Relaxed structures from a DFT study of CH3CHI adsorbed on Ru(0001)

They can include metastable forms and reference structures, such as a clean host or a free molecule. Learned potentials proposed many of the starting structures, and made any amorphous part.

A slab (C2H4IRu64), relaxed in rev-vdW-DF2 with the first 32 atoms held:
71
Lattice="10.8425 0 0 -5.4212 9.3898 0 0 0 25" pbc="T T F"
Ru 0 1.565 6
Ru 2.711 1.565 6
Ru 5.421 1.565 6
Ru 8.132 1.565 6
Ru -1.355 3.912 6
Ru 1.355 3.912 6
Ru 4.066 3.912 6
Ru 6.777 3.912 6
Ru -2.711 6.26 6
Ru 0 6.26 6
Ru 2.711 6.26 6
Ru 5.421 6.26 6
Ru -4.066 8.607 6
Ru -1.355 8.607 6
Ru 1.355 8.607 6
Ru 4.066 8.607 6
Ru 1.355 0.783 8.138
Ru 4.066 0.783 8.138
Ru 6.777 0.783 8.138
Ru 9.487 0.783 8.138
Ru 0 3.13 8.138
Ru 2.711 3.13 8.138
Ru 5.421 3.13 8.138
Ru 8.132 3.13 8.138
Ru -1.355 5.477 8.138
Ru 1.355 5.477 8.138
Ru 4.066 5.477 8.138
Ru 6.777 5.477 8.138
Ru -2.711 7.825 8.138
Ru 0 7.825 8.138
Ru 2.711 7.825 8.138
Ru 5.421 7.825 8.138
Ru 0.004 1.56 10.267
Ru 2.718 1.566 10.274
Ru 5.431 1.565 10.275
Ru 8.142 1.559 10.271
Ru -1.35 3.908 10.268
Ru 1.365 3.912 10.264
Ru 4.075 3.905 10.27
Ru 6.783 3.912 10.269
Ru -2.709 6.256 10.264
Ru 0.012 6.258 10.263
Ru 2.713 6.254 10.27
Ru 5.431 6.256 10.264
Ru -4.056 8.608 10.262
Ru -1.347 8.602 10.271
Ru 1.36 8.612 10.262
Ru 4.076 8.599 10.276
Ru 1.371 0.798 12.325
Ru 4.071 0.782 12.331
Ru 6.779 0.791 12.331
Ru 9.481 0.799 12.334
Ru 0.002 3.123 12.33
Ru 2.708 3.115 12.329
Ru 5.434 3.12 12.331
Ru 8.136 3.132 12.335
Ru 1.306 5.444 12.326
Ru -1.358 5.482 12.329
Ru 6.795 5.463 12.324
Ru -2.684 7.821 12.322
Ru -0.013 7.83 12.325
Ru 5.47 7.863 12.335
Ru 4.073 5.466 12.381
Ru 2.7 7.837 12.364
H 5.594 8.246 14.214
I 3.012 6.392 14.717
H 6.203 6.731 15.039
C 5.681 7.66 15.306
C 4.393 7.51 15.894
H -4.495 8.345 15.853
H 3.864 8.35 16.353

A slab (C2H4IRu64), relaxed in rev-vdW-DF2 with the first 32 atoms held:
71
Lattice="10.8425 0 0 -5.4212 9.3898 0 0 0 25" pbc="T T F"
Ru 0 1.565 6
Ru 2.711 1.565 6
Ru 5.421 1.565 6
Ru 8.132 1.565 6
Ru -1.355 3.912 6
Ru 1.355 3.912 6
Ru 4.066 3.912 6
Ru 6.777 3.912 6
Ru -2.711 6.26 6
Ru 0 6.26 6
Ru 2.711 6.26 6
Ru 5.421 6.26 6
Ru -4.066 8.607 6
Ru -1.355 8.607 6
Ru 1.355 8.607 6
Ru 4.066 8.607 6
Ru 1.355 0.783 8.138
Ru 4.066 0.783 8.138
Ru 6.777 0.783 8.138
Ru 9.487 0.783 8.138
Ru 0 3.13 8.138
Ru 2.711 3.13 8.138
Ru 5.421 3.13 8.138
Ru 8.132 3.13 8.138
Ru -1.355 5.477 8.138
Ru 1.355 5.477 8.138
Ru 4.066 5.477 8.138
Ru 6.777 5.477 8.138
Ru -2.711 7.825 8.138
Ru 0 7.825 8.138
Ru 2.711 7.825 8.138
Ru 5.421 7.825 8.138
Ru 0.006 1.557 10.26
Ru 2.719 1.564 10.275
Ru 5.434 1.564 10.273
Ru 8.143 1.557 10.269
Ru -1.347 3.91 10.267
Ru 1.365 3.911 10.259
Ru 4.076 3.905 10.269
Ru 6.782 3.915 10.268
Ru -2.708 6.258 10.261
Ru 0.013 6.257 10.26
Ru 2.714 6.255 10.268
Ru 5.431 6.265 10.276
Ru -4.05 8.61 10.269
Ru -1.347 8.603 10.275
Ru 1.362 8.611 10.268
Ru 4.081 8.601 10.277
Ru 1.382 0.821 12.32
Ru 4.074 0.782 12.333
Ru 6.778 0.795 12.331
Ru 9.477 0.812 12.328
Ru 0 3.122 12.329
Ru 2.709 3.117 12.323
Ru 5.435 3.121 12.33
Ru 8.143 3.136 12.329
Ru 1.303 5.44 12.325
Ru 6.799 5.443 12.327
Ru -1.356 5.48 12.329
Ru -2.664 7.825 12.319
Ru -0.009 7.824 12.322
Ru 4.056 5.451 12.37
Ru 2.681 7.82 12.369
Ru 5.457 7.842 12.4
H 6.144 7.143 14.065
H 5.183 8.793 14.051
I 3.055 6.445 14.696
C 5.639 7.954 14.811
H -4.359 8.455 15.303
C 4.67 7.394 15.653
H 4.651 7.421 16.741
